Relaxed structures: P-6m2 WC(11-20) on Pmn21 Cu2MgSiSe4(010)

7 cells of WC(11-20) on 2 of Cu2MgSiSe4(010), with [1-10-2] along [100]; the film is strained by +4.8% and −1.6% in the plane and −1.0% along its normal. The learned potential PET-MAD placed the film on the substrate, for up to three pairs of terminations. DFT then relaxed up to 6 Å on each side of the interface, with the rest of the substrate held and the rest of the film rigid, and the same atoms of each slab alone.

The interface (56 C, 32 Cu, 16 Mg, 64 Se, 16 Si and 56 W atoms), relaxed in r2SCAN+rVV10:
240
Lattice="0 7.916 0 -12.9898 0 0 0 0 50.4" pbc="T T F"
Se -12.236 1.826 6.894
Se -5.741 1.826 6.894
Se -12.236 6.089 6.895
Se -5.741 6.089 6.895
Cu -10.071 1.979 7.713
Cu -3.576 1.979 7.713
Cu -10.074 5.93 7.717
Cu -3.579 5.93 7.717
Se -8.787 7.913 7.862
Se -2.292 7.913 7.862
Si -12.964 0 8.054
Si -6.469 0 8.054
Mg -12.835 3.958 8.232
Mg -6.34 3.958 8.232
Se -8.974 3.956 8.338
Se -2.479 3.956 8.338
Se -12.277 0.002 10.262
Se -5.782 0.002 10.262
Mg -9.687 7.915 10.287
Mg -3.192 7.915 10.287
Si -9.695 3.958 10.511
Si -3.2 3.958 10.511
Se -11.981 3.958 10.644
Se -5.486 3.958 10.644
Cu -6.499 1.954 11.459
Cu -0.004 1.954 11.459
Cu -6.499 5.962 11.459
Cu -0.004 5.962 11.459
Se -8.885 2.12 11.596
Se -2.39 2.12 11.596
Se -8.885 5.796 11.596
Se -2.39 5.796 11.596
Se -12.132 1.838 13.73
Se -5.637 1.838 13.73
Se -12.132 6.078 13.73
Se -5.637 6.078 13.73
Cu -9.746 2.004 13.867
Cu -3.251 2.004 13.867
Cu -9.746 5.912 13.867
Cu -3.251 5.912 13.867
Se -8.732 0 14.718
Se -2.237 0 14.718
Si -12.933 0 14.848
Si -6.438 0 14.848
Mg -12.912 3.958 15.001
Mg -6.417 3.958 15.001
Se -8.998 3.958 15.056
Se -2.503 3.958 15.056
Se -12.245 0 17.033
Se -5.75 0 17.033
Mg -9.665 0 17.088
Mg -3.17 0 17.088
Si -9.686 3.958 17.241
Si -3.191 3.958 17.241
Se -11.98 3.958 17.371
Se -5.485 3.958 17.371
Cu -6.499 1.954 18.222
Cu -0.004 1.954 18.222
Cu -6.499 5.962 18.222
Cu -0.004 5.962 18.222
Se -8.885 2.12 18.359
Se -2.39 2.12 18.359
Se -8.885 5.796 18.359
Se -2.39 5.796 18.359
Se -12.132 1.838 20.493
Se -5.637 1.838 20.493
Se -12.132 6.078 20.493
Se -5.637 6.078 20.493
Cu -9.746 2.004 20.63
Cu -3.251 2.004 20.63
Cu -9.746 5.912 20.63
Cu -3.251 5.912 20.63
Se -8.732 0 21.481
Se -2.237 0 21.481
Si -12.933 0 21.611
Si -6.438 0 21.611
Mg -12.912 3.958 21.764
Se -8.998 3.958 21.819
Mg -6.417 3.958 21.764
Se -2.503 3.958 21.819
Se -12.245 0 23.796
Se -5.75 0 23.796
Mg -9.665 0 23.851
Mg -3.17 0 23.851
Si -9.686 3.958 24.004
Si -3.191 3.958 24.004
Se -11.98 3.958 24.134
Se -5.485 3.958 24.134
Cu -6.499 1.954 24.985
Cu -0.004 1.954 24.985
Cu -6.499 5.962 24.985
Cu -0.004 5.962 24.985
Se -8.885 2.12 25.122
Se -2.39 2.12 25.122
Se -8.885 5.796 25.122
Se -2.39 5.796 25.122
Se -5.745 1.914 27.233
Se -12.118 1.94 27.296
Cu -3.394 1.892 27.283
Se -12.076 6.023 27.308
Se -5.647 6.051 27.338
Cu -9.624 5.844 27.395
Cu -3.263 5.799 27.39
Cu -9.706 2.167 27.46
Se -2.181 7.869 27.92
Si -12.902 0.022 28.284
Si -6.501 0.035 28.322
Se -8.777 0.065 28.299
Se -2.534 3.77 28.427
Mg -6.514 3.978 28.726
Mg -12.911 4.002 28.827
Se -9.004 4.017 28.845
Mg -9.928 6.223 30.03
Mg -3.068 7.713 30.25
Se -5.487 0.557 30.342
Se -12.151 0.035 30.442
Si -3.036 3.876 30.651
Se -1.724 5.705 31.033
Se -11.543 4.121 31.234
Se -5.227 4.19 31.322
Se -9.357 1.392 31.62
Se -2.327 1.859 31.612
Se -7.726 6.483 31.6
Cu -12.885 1.914 31.769
Cu -7.015 0.928 32.299
Cu -5.196 6.688 32.256
Cu -11.88 6.231 32.364
Si -9.193 3.542 32.603
W -3.479 0.594 33.641
W -5.386 2.814 33.647
W -7.229 5.086 33.642
W -1.631 6.175 33.622
W -9.131 7.378 33.581
C -5.579 0.746 33.717
W -10.96 1.72 33.713
C -12.988 1.834 33.749
C -7.535 3.052 33.677
W -12.794 3.966 33.673
C -9.36 5.095 33.698
C -3.744 6.437 33.688
C -11.189 7.456 33.698
C -1.812 4.12 33.806
C -1.939 0.035 35.013
W -12.783 0.059 35.034
C -9.353 1.138 35.038
W -7.196 1.18 35.016
C -3.802 2.333 34.996
W -1.642 2.325 35.036
C -5.649 4.573 35.004
W -3.479 4.592 34.999
W -10.931 5.721 35.033
C -7.537 6.83 34.99
W -5.346 6.837 34.999
C -11.241 3.41 35.066
W -9.075 3.423 35.103
C -0.091 5.693 35.074
C -5.669 0.615 36.472
W -3.494 0.614 36.48
W -10.929 1.734 36.508
C -0.107 1.737 36.496
C -7.507 2.865 36.497
W -5.35 2.879 36.479
W -12.776 4.009 36.511
C -1.965 4.014 36.491
C -9.382 5.143 36.493
W -7.203 5.145 36.486
C -3.814 6.27 36.47
W -1.648 6.269 36.503
C -11.232 7.391 36.491
W -9.059 7.393 36.475
W -12.781 0.049 37.929
C -1.958 0.048 37.936
C -9.372 1.169 37.94
W -7.21 1.175 37.925
C -3.812 2.306 37.929
W -1.648 2.312 37.923
C -11.229 3.434 37.947
W -9.064 3.438 37.938
C -5.667 4.571 37.927
W -3.503 4.573 37.922
W -10.924 5.704 37.931
C -0.097 5.699 37.946
C -7.516 6.832 37.931
W -5.354 6.835 37.916
C -5.667 0.605 39.375
W -3.501 0.613 39.383
W -10.923 1.744 39.383
C -0.1 1.736 39.375
C -7.523 2.866 39.375
W -5.356 2.875 39.383
W -12.779 4.005 39.383
C -1.956 3.997 39.375
C -9.379 5.128 39.375
W -7.212 5.136 39.383
C -3.811 6.259 39.375
W -1.645 6.267 39.383
C -11.234 7.39 39.375
W -9.068 7.398 39.383
C -1.956 0.042 40.812
W -12.768 0.054 40.809
C -9.379 1.173 40.812
W -7.201 1.185 40.809
C -3.812 2.304 40.812
W -1.634 2.316 40.809
C -11.235 3.435 40.812
W -9.057 3.447 40.809
C -5.668 4.566 40.812
W -3.49 4.578 40.809
W -10.913 5.709 40.809
C -0.101 5.697 40.812
C -7.523 6.827 40.812
W -5.346 6.839 40.809
C -5.644 0.605 42.264
W -3.493 0.616 42.302
W -10.915 1.746 42.302
C -0.077 1.736 42.264
C -7.5 2.867 42.264
W -5.348 2.877 42.302
W -12.771 4.008 42.302
C -1.933 3.998 42.264
C -9.355 5.129 42.264
W -7.204 5.139 42.302
C -3.788 6.26 42.264
W -1.637 6.27 42.302
C -11.211 7.39 42.264
W -9.06 7.401 42.302
C -1.859 0.145 43.558
W -7.272 1.088 43.567
C -9.282 1.276 43.558
W -1.705 2.218 43.567
C -3.715 2.407 43.558
W -9.127 3.349 43.567
C -11.138 3.538 43.558
W -3.56 4.48 43.567
C -5.571 4.669 43.558
W -10.983 5.611 43.567
C -0.004 5.8 43.558
W -5.416 6.742 43.567
C -7.426 6.931 43.558
W -12.839 7.873 43.567

The strained slab of P-6m2 WC(11-20) alone (56 C and 56 W atoms), relaxed in r2SCAN+rVV10:
112
Lattice="0 7.916 0 -12.9898 0 0 0 0 23.04" pbc="T T F"
W -3.515 0.542 6.575
C -5.53 0.756 6.619
W -10.937 1.673 6.575
C -12.952 1.887 6.62
W -5.37 2.804 6.575
C -7.385 3.017 6.619
W -12.793 3.935 6.575
C -1.818 4.148 6.619
W -7.226 5.066 6.575
C -9.241 5.279 6.619
W -1.659 6.197 6.575
C -3.674 6.41 6.619
W -9.082 7.328 6.575
C -11.097 7.541 6.619
W -12.741 0.076 7.894
C -1.897 0.081 7.901
C -9.319 1.212 7.901
W -7.174 1.207 7.894
C -3.752 2.343 7.901
W -1.607 2.338 7.894
C -11.175 3.474 7.901
W -9.029 3.468 7.894
C -5.608 4.605 7.901
W -3.462 4.599 7.894
W -10.885 5.73 7.894
C -0.041 5.735 7.901
C -7.464 6.866 7.901
W -5.318 6.861 7.894
C -5.634 0.644 9.36
W -3.459 0.641 9.361
W -10.882 1.772 9.361
C -0.067 1.774 9.36
C -7.49 2.905 9.36
W -5.315 2.903 9.361
W -12.738 4.033 9.361
C -1.923 4.036 9.36
C -9.345 5.167 9.36
W -7.171 5.164 9.361
C -3.778 6.298 9.36
W -1.604 6.295 9.361
C -11.201 7.429 9.36
W -9.027 7.426 9.361
W -12.744 0.073 10.792
C -1.919 0.071 10.805
C -9.342 1.202 10.805
W -7.177 1.204 10.792
C -3.775 2.333 10.805
W -1.61 2.335 10.792
C -11.198 3.464 10.805
W -9.033 3.466 10.792
C -5.631 4.595 10.805
W -3.466 4.596 10.792
W -10.889 5.727 10.792
C -0.064 5.726 10.805
C -7.486 6.857 10.805
W -5.321 6.858 10.792
C -5.632 0.632 12.243
C -0.065 1.763 12.243
C -7.488 2.894 12.243
C -1.921 4.025 12.243
C -9.344 5.156 12.243
C -3.776 6.287 12.243
C -11.199 7.417 12.243
W -3.466 0.64 12.251
W -10.888 1.771 12.251
W -5.321 2.902 12.251
W -12.744 4.033 12.251
W -7.177 5.164 12.251
W -1.61 6.295 12.251
W -9.033 7.426 12.251
W -12.733 0.082 13.677
C -1.921 0.07 13.68
C -9.344 1.201 13.68
W -7.166 1.213 13.677
C -3.777 2.332 13.68
W -1.599 2.344 13.677
C -11.2 3.462 13.68
W -9.022 3.474 13.677
C -5.633 4.593 13.68
W -3.455 4.605 13.677
W -10.878 5.736 13.677
C -0.066 5.724 13.68
C -7.488 6.855 13.68
W -5.311 6.867 13.677
C -5.609 0.633 15.131
C -0.042 1.764 15.131
C -7.465 2.894 15.131
C -1.898 4.025 15.131
C -9.32 5.156 15.131
C -3.753 6.287 15.131
C -11.176 7.418 15.131
W -3.458 0.643 15.17
W -10.88 1.774 15.17
W -5.313 2.905 15.17
W -12.736 4.036 15.17
W -7.169 5.167 15.17
W -1.602 6.297 15.17
W -9.025 7.428 15.17
C -1.824 0.173 16.426
W -7.237 1.115 16.434
C -9.247 1.304 16.426
W -1.67 2.246 16.434
C -3.68 2.435 16.426
W -9.092 3.377 16.434
C -11.103 3.566 16.426
W -3.525 4.508 16.434
C -5.536 4.696 16.426
W -10.948 5.639 16.434
C -12.959 5.827 16.426
W -5.381 6.77 16.434
C -7.391 6.958 16.426
W -12.804 7.9 16.434
